Relaxed structures: P63mc BeO(0001)A on R-3m NaRhO2(0001)

8 cells of BeO(0001)A on 6 of NaRhO2(0001), with [11-20] along [1-100]; the film is strained by +0.2% and +0.2% in the plane and +0.0% along its normal. The learned potential PET-MAD placed the film on the substrate, for up to three pairs of terminations. DFT then relaxed up to 6 Å on each side of the interface, with the rest of the substrate held and the rest of the film rigid, and the same atoms of each slab alone.

The interface (72 Be, 24 Na, 120 O and 24 Rh atoms), relaxed in r2SCAN+rVV10:
240
Lattice="-4.6662 -2.694 0 4.6662 -8.0821 0 0 0 53.76" pbc="T T F"
Na -0.025 -7.202 7.075
Na -1.58 -4.508 7.075
Na -3.136 -1.814 7.075
O -1.545 -8.077 8.412
O 1.544 -8.089 8.359
O -3.101 -5.383 8.412
O -0.011 -5.395 8.359
O -4.656 -2.689 8.412
O -1.567 -2.701 8.359
Rh -0.007 -8.983 9.433
Rh -1.562 -6.289 9.433
Rh 1.564 -6.28 9.385
Rh -3.118 -3.595 9.433
Rh 0.008 -3.586 9.385
Rh -1.547 -0.892 9.385
O 3.095 -7.192 10.44
O 1.54 -4.498 10.44
O -0.015 -1.804 10.44
O 0.014 -7.175 10.454
O -1.541 -4.481 10.454
O -3.097 -1.787 10.454
Na -1.553 -8.082 11.923
Na 1.558 -8.084 11.929
Na -3.108 -5.388 11.923
Na 0.002 -5.39 11.929
Na -4.664 -2.694 11.923
Na -1.553 -2.696 11.929
O 0 -8.98 13.414
O -1.555 -6.286 13.414
O 1.555 -6.286 13.414
O -3.111 -3.592 13.414
O 0 -3.592 13.414
O -1.555 -0.898 13.414
Rh 0 -7.184 14.443
Rh 3.111 -7.184 14.443
Rh -1.555 -4.49 14.443
Rh 1.555 -4.49 14.443
Rh -3.111 -1.796 14.443
Rh 0 -1.796 14.443
O 1.555 -8.082 15.471
O 0 -5.388 15.471
O 3.111 -5.388 15.471
O -1.555 -2.694 15.471
O 1.555 -2.694 15.471
O 0 0 15.471
Na 0 -8.98 16.968
Na -1.555 -6.286 16.968
Na 1.555 -6.286 16.968
Na -3.111 -3.592 16.968
Na 0 -3.592 16.968
Na -1.555 -0.898 16.968
O 0 -7.184 18.466
O 3.111 -7.184 18.466
O -1.555 -4.49 18.466
O 1.555 -4.49 18.466
O -3.111 -1.796 18.466
O 0 -1.796 18.466
Rh 1.555 -8.082 19.494
Rh 0 -5.388 19.494
Rh 3.111 -5.388 19.494
Rh -1.555 -2.694 19.494
Rh 1.555 -2.694 19.494
Rh 0 0 19.494
O 0 -8.98 20.523
O -1.555 -6.286 20.523
O 1.555 -6.286 20.523
O -3.111 -3.592 20.523
O 0 -3.592 20.523
O -1.555 -0.898 20.523
Na 0.031 -7.209 22.032
Na -1.545 -4.481 22.028
Na 1.582 -4.493 22.015
Na -0.018 -1.795 22.045
Na 3.108 -7.224 22.053
Na -3.132 -1.814 22.074
O -1.473 -8.152 23.535
O -3.107 -5.362 23.486
O 0.057 -5.406 23.467
O 1.578 -8.154 23.625
O -1.596 -2.672 23.593
O -0.065 -0.048 23.658
Rh -1.524 -6.301 24.475
Rh 1.603 -6.31 24.543
Rh 0.009 -3.588 24.508
Rh -3.132 -3.624 24.621
Rh 0.003 -9.031 24.661
Rh -1.564 -0.946 24.712
O -0.004 -7.186 25.526
O -1.541 -4.508 25.493
O 1.615 -4.472 25.469
O -0.008 -1.863 25.62
O 3.129 -7.156 25.687
O -3.134 -1.976 25.891
Na 0.049 -5.355 26.576
Na 1.52 -8.001 26.936
Na -3.086 -5.366 26.918
Be -3.195 -2.488 27.682
Be 3.841 -6.743 27.981
Be -0.718 -1.244 28.002
Be -0.844 -3.939 28.309
O -3.886 -3.835 28.311
O -1.574 -2.575 28.331
O 0.662 -9.385 28.363
O -1.577 -8.035 28.436
O 3.156 -8.048 28.393
Be -0.787 -6.691 28.379
O -1.491 -5.335 28.441
Be 1.534 -5.294 28.43
O 0.696 -4.019 28.44
O 0.734 -6.59 28.458
Be 0.764 -9.358 29.945
Be -3.877 -3.918 29.916
Be 3.086 -8.032 29.983
Be -1.619 -5.299 30.049
Be -1.613 -2.552 30.04
Be -1.544 -8.06 30.142
Be 0.794 -6.719 30.064
Be 0.75 -3.893 30.05
O -0.796 -9.368 30.593
O 1.542 -8.02 30.581
O -0.798 -6.674 30.574
O -3.134 -5.292 30.578
O 1.544 -5.306 30.566
O -0.816 -3.942 30.561
O -3.125 -2.601 30.568
O -0.782 -1.272 30.562
Be -0.796 -9.35 32.216
Be 1.537 -8.003 32.216
Be -0.796 -6.656 32.216
Be -3.129 -5.309 32.216
Be 1.537 -5.309 32.216
Be -0.796 -3.962 32.216
Be -3.129 -2.615 32.216
Be -0.796 -1.268 32.216
O 0.759 -9.35 32.749
O -1.574 -8.003 32.749
O 3.092 -8.003 32.749
O 0.759 -6.656 32.749
O -1.574 -5.309 32.749
O -3.907 -3.962 32.749
O 0.759 -3.962 32.749
O -1.574 -2.615 32.749
Be 0.759 -9.35 34.4
Be -1.574 -8.003 34.4
Be 3.092 -8.003 34.4
Be 0.759 -6.656 34.4
Be -1.574 -5.309 34.4
Be -3.907 -3.962 34.4
Be 0.759 -3.962 34.4
Be -1.574 -2.615 34.4
O -0.796 -9.35 34.933
O 1.537 -8.003 34.933
O -0.796 -6.656 34.933
O -3.129 -5.309 34.933
O 1.537 -5.309 34.933
O -0.796 -3.962 34.933
O -3.129 -2.615 34.933
O -0.796 -1.268 34.933
Be -0.796 -9.35 36.584
Be 1.537 -8.003 36.584
Be -0.796 -6.656 36.584
Be -3.129 -5.309 36.584
Be 1.537 -5.309 36.584
Be -0.796 -3.962 36.584
Be -3.129 -2.615 36.584
Be -0.796 -1.268 36.584
O 0.759 -9.35 37.117
O -1.574 -8.003 37.117
O 3.092 -8.003 37.117
O 0.759 -6.656 37.117
O -1.574 -5.309 37.117
O -3.907 -3.962 37.117
O 0.759 -3.962 37.117
O -1.574 -2.615 37.117
Be 0.759 -9.35 38.767
Be -1.574 -8.003 38.767
Be 3.092 -8.003 38.767
Be 0.759 -6.656 38.767
Be -1.574 -5.309 38.767
Be -3.907 -3.962 38.767
Be 0.759 -3.962 38.767
Be -1.574 -2.615 38.767
O -0.796 -9.35 39.301
O 1.537 -8.003 39.301
O -0.796 -6.656 39.301
O -3.129 -5.309 39.301
O 1.537 -5.309 39.301
O -0.796 -3.962 39.301
O -3.129 -2.615 39.301
O -0.796 -1.268 39.301
Be -0.796 -9.35 40.951
Be 1.537 -8.003 40.951
Be -0.796 -6.656 40.951
Be -3.129 -5.309 40.951
Be 1.537 -5.309 40.951
Be -0.796 -3.962 40.951
Be -3.129 -2.615 40.951
Be -0.796 -1.268 40.951
O 0.759 -9.35 41.485
O -1.574 -8.003 41.485
O 3.092 -8.003 41.485
O 0.759 -6.656 41.485
O -1.574 -5.309 41.485
O -3.907 -3.962 41.485
O 0.759 -3.962 41.485
O -1.574 -2.615 41.485
Be 0.756 -9.346 43.106
Be -1.568 -7.992 43.139
Be 3.091 -7.991 43.139
Be 0.732 -6.651 43.134
Be -1.575 -5.297 43.139
Be -3.935 -3.957 43.134
Be 0.756 -3.958 43.106
Be -1.568 -2.604 43.139
O -0.8 -9.342 43.637
O 1.534 -7.99 43.626
O -3.133 -5.296 43.626
O 1.534 -5.312 43.638
O -0.8 -3.954 43.637
O -3.132 -2.618 43.638
O -0.815 -6.64 43.767
O -0.814 -1.252 43.767
Be -0.709 -9.346 45.242
Be 1.494 -8.081 45.23
Be 1.488 -5.211 45.246
Be -0.709 -3.958 45.242
Be 1.494 -2.693 45.23
Be -3.178 -2.517 45.246
Be -0.806 -6.653 45.519
Be -0.806 -1.265 45.519
O 0.763 -9.334 45.698
O 0.763 -3.946 45.698
O 3.026 -7.913 45.897
O 0.854 -6.637 45.911
O 3.044 -5.392 45.905
O -1.64 -5.219 45.897
O -3.812 -3.943 45.911
O -1.622 -2.698 45.905
Be 2.294 -6.642 46.504
Be -2.373 -3.948 46.504

The strained slab of P63mc BeO(0001)A alone (72 Be and 72 O atoms), relaxed in r2SCAN+rVV10:
144
Lattice="-4.6662 -2.694 0 4.6662 -8.0821 0 0 0 32" pbc="T T F"
Be -0.745 -9.445 6.848
Be -0.745 -6.675 6.848
Be 1.522 -5.366 6.848
Be -0.745 -4.057 6.848
Be -3.144 -2.671 6.848
Be -0.745 -1.286 6.848
O 0.758 -9.459 7.044
O -1.545 -8.06 7.004
O 3.182 -8.059 7.044
O 0.758 -6.66 7.045
O -1.485 -5.366 7.044
O 0.758 -4.071 7.044
O -3.908 -3.966 7.044
O -1.544 -2.672 7.004
Be 0.807 -9.375 8.642
Be 3.084 -8.06 8.641
Be 0.807 -6.745 8.642
Be -1.582 -5.366 8.642
Be -3.859 -4.051 8.641
Be 0.807 -3.986 8.642
Be -1.544 -8.06 8.751
Be -1.545 -2.671 8.751
O -0.771 -9.4 9.22
O 1.566 -8.059 9.234
O -0.772 -6.72 9.219
O -3.1 -5.365 9.234
O 1.575 -5.365 9.219
O -0.772 -4.011 9.219
O -3.092 -2.672 9.219
O -0.771 -1.332 9.219
Be -0.767 -9.406 10.862
Be 1.566 -8.059 10.862
Be -0.767 -6.712 10.862
Be -3.1 -5.365 10.862
Be 1.566 -5.365 10.862
Be -0.767 -4.018 10.862
Be -3.1 -2.671 10.862
Be -0.767 -1.324 10.862
O 0.788 -9.406 11.395
O -1.545 -8.059 11.395
O 3.121 -8.059 11.395
O 0.788 -6.712 11.395
O -1.545 -5.365 11.395
O -3.878 -4.018 11.395
O 0.788 -4.018 11.395
O -1.545 -2.671 11.395
Be 0.788 -9.406 13.046
Be -1.545 -8.059 13.046
Be 3.121 -8.059 13.046
Be 0.788 -6.712 13.046
Be -1.545 -5.365 13.046
Be -3.878 -4.018 13.046
Be 0.788 -4.018 13.046
Be -1.545 -2.671 13.046
O -0.767 -9.406 13.579
O 1.566 -8.059 13.579
O -0.767 -6.712 13.579
O -3.1 -5.365 13.579
O 1.566 -5.365 13.579
O -0.767 -4.018 13.579
O -3.1 -2.671 13.579
O -0.767 -1.324 13.579
Be -0.767 -9.406 15.23
Be 1.566 -8.059 15.23
Be -0.767 -6.712 15.23
Be -3.1 -5.365 15.23
Be 1.566 -5.365 15.23
Be -0.767 -4.018 15.23
Be -3.1 -2.671 15.23
Be -0.767 -1.324 15.23
O 0.788 -9.406 15.763
O -1.545 -8.059 15.763
O 3.121 -8.059 15.763
O 0.788 -6.712 15.763
O -1.545 -5.365 15.763
O -3.878 -4.018 15.763
O 0.788 -4.018 15.763
O -1.545 -2.671 15.763
Be 0.788 -9.406 17.413
Be -1.545 -8.059 17.413
Be 3.121 -8.059 17.413
Be 0.788 -6.712 17.413
Be -1.545 -5.365 17.413
Be -3.878 -4.018 17.413
Be 0.788 -4.018 17.413
Be -1.545 -2.671 17.413
O -0.767 -9.406 17.947
O 1.566 -8.059 17.947
O -0.767 -6.712 17.947
O -3.1 -5.365 17.947
O 1.566 -5.365 17.947
O -0.767 -4.018 17.947
O -3.1 -2.671 17.947
O -0.767 -1.324 17.947
Be -0.767 -9.406 19.597
Be 1.566 -8.059 19.597
Be -0.767 -6.712 19.597
Be -3.1 -5.365 19.597
Be 1.566 -5.365 19.597
Be -0.767 -4.018 19.597
Be -3.1 -2.671 19.597
Be -0.767 -1.324 19.597
O 0.788 -9.406 20.131
O -1.545 -8.059 20.131
O 3.121 -8.059 20.131
O 0.788 -6.712 20.131
O -1.545 -5.365 20.131
O -3.878 -4.018 20.131
O 0.788 -4.018 20.131
O -1.545 -2.671 20.131
Be 0.784 -9.402 21.752
Be -1.539 -8.048 21.785
Be 3.12 -8.046 21.785
Be 0.761 -6.706 21.78
Be -1.546 -5.352 21.785
Be 0.785 -4.014 21.752
Be -1.539 -2.659 21.785
Be 0.76 -1.318 21.78
O -0.771 -9.398 22.283
O 1.562 -8.046 22.272
O -3.104 -5.352 22.272
O 1.563 -5.367 22.284
O -0.771 -4.01 22.283
O -3.103 -2.673 22.284
O -0.786 -6.696 22.413
O -0.786 -1.308 22.413
Be -0.68 -9.402 23.888
Be 1.523 -8.136 23.877
Be 1.517 -5.267 23.892
Be -0.68 -4.014 23.888
Be 1.523 -2.748 23.877
Be -3.149 -2.573 23.892
Be -0.777 -6.708 24.165
Be -0.777 -1.32 24.165
O 0.792 -9.39 24.344
O 0.792 -4.002 24.344
O 3.055 -7.969 24.543
O -1.611 -5.275 24.543
O 0.883 -6.692 24.557
O 3.073 -5.448 24.551
O -3.783 -3.998 24.557
O -1.593 -2.754 24.551
Be 2.323 -6.697 25.15
Be -2.344 -4.003 25.15

The interface (72 Be, 24 Na, 120 O and 24 Rh atoms), relaxed in r2SCAN+rVV10:
240
Lattice="-4.6662 -2.694 0 4.6662 -8.0821 0 0 0 56" pbc="T T F"
Na -0.025 -7.202 7.495
Na -1.58 -4.508 7.495
Na -3.136 -1.814 7.495
O -1.545 -8.077 8.832
O 1.544 -8.089 8.779
O -3.101 -5.383 8.832
O -0.011 -5.395 8.779
O -4.656 -2.689 8.832
O -1.567 -2.701 8.779
Rh 1.564 -6.28 9.805
Rh 0.008 -3.586 9.805
Rh -1.547 -0.892 9.805
Rh -0.007 -8.983 9.853
Rh -1.562 -6.289 9.853
Rh -3.118 -3.595 9.853
O 0.014 -7.175 10.873
O 3.095 -7.192 10.859
O -1.541 -4.481 10.873
O 1.54 -4.498 10.859
O -3.097 -1.787 10.873
O -0.015 -1.804 10.859
Na -1.553 -8.082 12.343
Na 1.558 -8.084 12.348
Na -3.108 -5.388 12.343
Na 0.002 -5.39 12.348
Na -4.664 -2.694 12.343
Na -1.553 -2.696 12.348
O 0 -8.98 13.833
O -1.555 -6.286 13.833
O 1.555 -6.286 13.833
O -3.111 -3.592 13.833
O 0 -3.592 13.833
O -1.555 -0.898 13.833
Rh 0 -7.184 14.862
Rh 3.111 -7.184 14.862
Rh -1.555 -4.49 14.862
Rh 1.555 -4.49 14.862
Rh -3.111 -1.796 14.862
Rh 0 -1.796 14.862
O 1.555 -8.082 15.891
O 0 -5.388 15.891
O 3.111 -5.388 15.891
O -1.555 -2.694 15.891
O 1.555 -2.694 15.891
O 0 0 15.891
Na 0 -8.98 17.388
Na -1.555 -6.286 17.388
Na 1.555 -6.286 17.388
Na -3.111 -3.592 17.388
Na 0 -3.592 17.388
Na -1.555 -0.898 17.388
O 0 -7.184 18.885
O 3.111 -7.184 18.885
O -1.555 -4.49 18.885
O 1.555 -4.49 18.885
O -3.111 -1.796 18.885
O 0 -1.796 18.885
Rh 1.555 -8.082 19.914
Rh 0 -5.388 19.914
Rh 3.111 -5.388 19.914
Rh -1.555 -2.694 19.914
Rh 1.555 -2.694 19.914
Rh 0 0 19.914
O 0 -8.98 20.943
O -1.555 -6.286 20.943
O 1.555 -6.286 20.943
O -3.111 -3.592 20.943
O 0 -3.592 20.943
O -1.555 -0.898 20.943
Na -1.556 -4.486 22.45
Na 1.555 -4.487 22.449
Na -0.003 -1.792 22.45
Na 1.555 -9.874 22.452
Na 0 -7.181 22.451
Na 3.109 -7.182 22.45
O -0.009 -5.385 23.946
O 0.006 -10.761 23.962
O -1.546 -8.078 23.957
O 1.546 -8.079 23.955
O -3.11 -5.374 23.953
O -1.565 -2.692 23.951
Rh -0.009 -8.976 24.999
Rh 3.117 -8.969 24.973
Rh -1.567 -6.284 24.985
Rh 1.56 -6.274 24.97
Rh -3.12 -3.589 24.994
Rh 0.004 -3.582 24.968
O -0.007 -7.16 25.991
O 3.109 -7.178 25.962
O -1.553 -4.49 25.982
O 1.548 -4.485 25.967
O -3.101 -1.79 26.005
O -0.005 -1.79 25.963
Na 1.549 -8.042 27.299
Na -0.007 -5.344 27.34
Na -1.516 -2.724 27.331
O 1.323 -7.523 29.449
O -0.988 -3.522 29.418
Be 0.342 -3.544 30.446
Be 0.698 -8.716 30.461
Be 2.67 -7.577 30.456
Be -1.63 -4.682 30.451
Be -1.635 -2.395 30.532
Be 0.698 -6.437 30.551
O -0.236 -10.204 30.862
Be -1.789 -7.517 30.888
O -2.568 -6.166 30.851
Be -4.123 -3.475 30.871
O 2.195 -9.03 31.089
O -0.136 -4.992 31.091
O -0.265 -7.575 31.204
O 2.166 -6.173 31.201
O -2.593 -3.534 31.185
O -0.169 -2.136 31.181
Be -0.233 -10.211 32.715
Be 2.151 -8.951 32.721
Be -2.566 -6.17 32.721
Be -0.182 -4.911 32.721
Be -0.203 -7.565 32.809
Be 2.127 -6.22 32.808
Be -2.536 -3.523 32.798
Be -0.207 -2.179 32.796
O 0.576 -8.92 33.278
O 2.911 -7.572 33.277
O -1.78 -7.532 33.291
O 0.579 -6.228 33.324
O -1.757 -4.877 33.274
O -4.112 -3.494 33.283
O 0.577 -3.53 33.274
O -1.753 -2.189 33.319
Be 0.572 -8.91 34.943
Be -1.762 -7.563 34.943
Be 2.905 -7.563 34.943
Be 0.572 -6.216 34.943
Be -1.761 -4.869 34.943
Be -4.095 -3.522 34.943
Be 0.572 -3.522 34.943
Be -1.761 -2.175 34.943
O -0.206 -10.257 35.476
O 2.127 -8.91 35.476
O -0.206 -7.563 35.476
O -2.539 -6.216 35.476
O 2.127 -6.216 35.476
O -0.206 -4.869 35.476
O -2.539 -3.522 35.476
O -0.206 -2.175 35.476
Be -0.206 -10.257 37.127
Be 2.127 -8.91 37.127
Be -0.206 -7.563 37.127
Be -2.539 -6.216 37.127
Be 2.127 -6.216 37.127
Be -0.206 -4.869 37.127
Be -2.539 -3.522 37.127
Be -0.206 -2.175 37.127
O 0.572 -8.91 37.66
O -1.762 -7.563 37.66
O 2.905 -7.563 37.66
O 0.572 -6.216 37.66
O -1.761 -4.869 37.66
O -4.095 -3.522 37.66
O 0.572 -3.522 37.66
O -1.761 -2.175 37.66
Be 0.572 -8.91 39.311
Be -1.762 -7.563 39.311
Be 2.905 -7.563 39.311
Be 0.572 -6.216 39.311
Be -1.761 -4.869 39.311
Be -4.095 -3.522 39.311
Be 0.572 -3.522 39.311
Be -1.761 -2.175 39.311
O -0.206 -10.257 39.844
O 2.127 -8.91 39.844
O -0.206 -7.563 39.844
O -2.539 -6.216 39.844
O 2.127 -6.216 39.844
O -0.206 -4.869 39.844
O -2.539 -3.522 39.844
O -0.206 -2.175 39.844
Be -0.206 -10.257 41.495
Be 2.127 -8.91 41.495
Be -0.206 -7.563 41.495
Be -2.539 -6.216 41.495
Be 2.127 -6.216 41.495
Be -0.206 -4.869 41.495
Be -2.539 -3.522 41.495
Be -0.206 -2.175 41.495
O 0.572 -8.91 42.028
O -1.762 -7.563 42.028
O 2.905 -7.563 42.028
O 0.572 -6.216 42.028
O -1.761 -4.869 42.028
O -4.095 -3.522 42.028
O 0.572 -3.522 42.028
O -1.761 -2.175 42.028
Be 0.572 -8.91 43.678
Be -1.762 -7.563 43.678
Be 2.905 -7.563 43.678
Be 0.572 -6.216 43.678
Be -1.761 -4.869 43.678
Be -4.095 -3.522 43.678
Be 0.572 -3.522 43.678
Be -1.761 -2.175 43.678
O -0.206 -10.257 44.212
O 2.127 -8.91 44.212
O -0.206 -7.563 44.212
O -2.539 -6.216 44.212
O 2.127 -6.216 44.212
O -0.206 -4.869 44.212
O -2.539 -3.522 44.212
O -0.206 -2.175 44.212
Be -0.206 -10.257 45.849
Be 2.144 -8.938 45.846
Be -0.239 -7.562 45.847
Be -2.522 -6.244 45.846
Be 2.143 -6.187 45.846
Be -0.206 -4.869 45.849
Be -2.523 -3.493 45.846
Be -0.239 -2.174 45.847
O 0.564 -8.925 46.402
O -1.762 -7.563 46.354
O 2.922 -7.563 46.402
O 0.563 -6.201 46.404
O -1.744 -4.869 46.402
O -4.103 -3.507 46.404
O 0.564 -3.537 46.402
O -1.762 -2.175 46.354
Be 0.711 -8.668 47.978
Be 2.624 -7.561 47.98
Be 0.708 -6.457 47.982
Be -2.042 -4.867 47.98
Be -3.958 -3.763 47.982
Be 0.711 -3.28 47.978
Be -1.763 -7.562 48.094
Be -1.763 -2.174 48.094
O 2.127 -8.91 48.495
O -0.208 -7.564 48.495
O -2.539 -6.216 48.495
O 2.126 -6.214 48.498
O -2.541 -3.52 48.498
O -0.208 -2.176 48.495

The strained slab of P63mc BeO(0001)A alone (72 Be and 72 O atoms), relaxed in r2SCAN+rVV10:
144
Lattice="-4.6662 -2.694 0 4.6662 -8.0821 0 0 0 33.6" pbc="T T F"
O -0.991 -6.2 7.273
O -0.991 -0.811 7.273
Be 3.015 -7.75 8.25
Be -1.652 -7.344 8.25
Be 0.329 -6.199 8.25
Be -1.651 -5.056 8.249
Be -1.651 -1.955 8.25
Be 0.33 -0.811 8.25
O 2.12 -6.2 8.581
O -2.546 -3.506 8.582
Be 0.564 -8.893 8.851
Be 0.564 -3.505 8.851
O -0.192 -10.204 9.024
O 2.078 -8.893 9.024
O -0.192 -7.583 9.024
O -2.588 -6.199 9.025
O -0.192 -4.816 9.025
O -0.192 -2.195 9.025
Be 2.12 -6.199 10.421
Be -2.546 -3.505 10.421
Be -0.223 -10.256 10.629
Be 2.138 -8.893 10.628
Be -0.222 -7.53 10.628
Be -2.528 -6.199 10.629
Be -0.223 -4.868 10.629
Be -0.223 -2.142 10.629
O -1.778 -7.562 11.114
O 2.888 -7.53 11.114
O 0.583 -6.199 11.114
O -1.778 -4.836 11.114
O -4.083 -3.505 11.114
O -1.778 -2.174 11.114
O 0.565 -8.893 11.154
O 0.564 -3.505 11.154
Be 0.564 -8.893 12.764
Be -1.769 -7.546 12.764
Be 2.897 -7.546 12.764
Be 0.564 -6.199 12.764
Be -1.769 -4.852 12.764
Be -4.102 -3.505 12.764
Be 0.564 -3.505 12.764
Be -1.769 -2.158 12.764
O -0.213 -10.24 13.298
O 2.12 -8.893 13.298
O -0.213 -7.546 13.298
O -2.546 -6.199 13.298
O 2.12 -6.199 13.298
O -0.213 -4.852 13.298
O -2.546 -3.505 13.298
O -0.213 -2.158 13.298
Be -0.213 -10.24 14.948
Be 2.12 -8.893 14.948
Be -0.213 -7.546 14.948
Be -2.546 -6.199 14.948
Be 2.12 -6.199 14.948
Be -0.213 -4.852 14.948
Be -2.546 -3.505 14.948
Be -0.213 -2.158 14.948
O 0.564 -8.893 15.482
O -1.769 -7.546 15.482
O 2.897 -7.546 15.482
O 0.564 -6.199 15.482
O -1.769 -4.852 15.482
O -4.102 -3.505 15.482
O 0.564 -3.505 15.482
O -1.769 -2.158 15.482
Be 0.564 -8.893 17.132
Be -1.769 -7.546 17.132
Be 2.897 -7.546 17.132
Be 0.564 -6.199 17.132
Be -1.769 -4.852 17.132
Be -4.102 -3.505 17.132
Be 0.564 -3.505 17.132
Be -1.769 -2.158 17.132
O -0.213 -10.24 17.666
O 2.12 -8.893 17.666
O -0.213 -7.546 17.666
O -2.546 -6.199 17.666
O 2.12 -6.199 17.666
O -0.213 -4.852 17.666
O -2.546 -3.505 17.666
O -0.213 -2.158 17.666
Be -0.213 -10.24 19.316
Be 2.12 -8.893 19.316
Be -0.213 -7.546 19.316
Be -2.546 -6.199 19.316
Be 2.12 -6.199 19.316
Be -0.213 -4.852 19.316
Be -2.546 -3.505 19.316
Be -0.213 -2.158 19.316
O 0.564 -8.893 19.849
O -1.769 -7.546 19.849
O 2.897 -7.546 19.849
O 0.564 -6.199 19.849
O -1.769 -4.852 19.849
O -4.102 -3.505 19.849
O 0.564 -3.505 19.849
O -1.769 -2.158 19.849
Be 0.564 -8.893 21.5
Be -1.769 -7.546 21.5
Be 2.897 -7.546 21.5
Be 0.564 -6.199 21.5
Be -1.769 -4.852 21.5
Be -4.102 -3.505 21.5
Be 0.564 -3.505 21.5
Be -1.769 -2.158 21.5
O -0.213 -10.24 22.033
O 2.12 -8.893 22.033
O -0.213 -7.546 22.033
O -2.546 -6.199 22.033
O 2.12 -6.199 22.033
O -0.213 -4.852 22.033
O -2.546 -3.505 22.033
O -0.213 -2.158 22.033
Be -0.213 -10.24 23.671
Be 2.137 -8.921 23.667
Be -0.246 -7.545 23.668
Be -2.529 -6.227 23.667
Be 2.136 -6.17 23.668
Be -0.213 -4.852 23.671
Be -2.53 -3.476 23.668
Be -0.246 -2.157 23.668
O 0.557 -8.907 24.224
O -1.769 -7.546 24.176
O 2.915 -7.545 24.224
O 0.556 -6.184 24.226
O -1.751 -4.851 24.224
O -4.11 -3.49 24.226
O 0.557 -3.519 24.224
O -1.77 -2.158 24.176
Be 0.704 -8.651 25.799
Be 2.617 -7.544 25.802
Be 0.701 -6.439 25.804
Be -2.049 -4.85 25.802
Be -3.965 -3.745 25.804
Be 0.704 -3.262 25.799
Be -1.77 -7.545 25.916
Be -1.77 -2.157 25.916
O 2.12 -8.893 26.317
O -0.216 -7.547 26.317
O -2.546 -6.199 26.317
O 2.119 -6.196 26.32
O -2.548 -3.502 26.32
O -0.216 -2.159 26.317
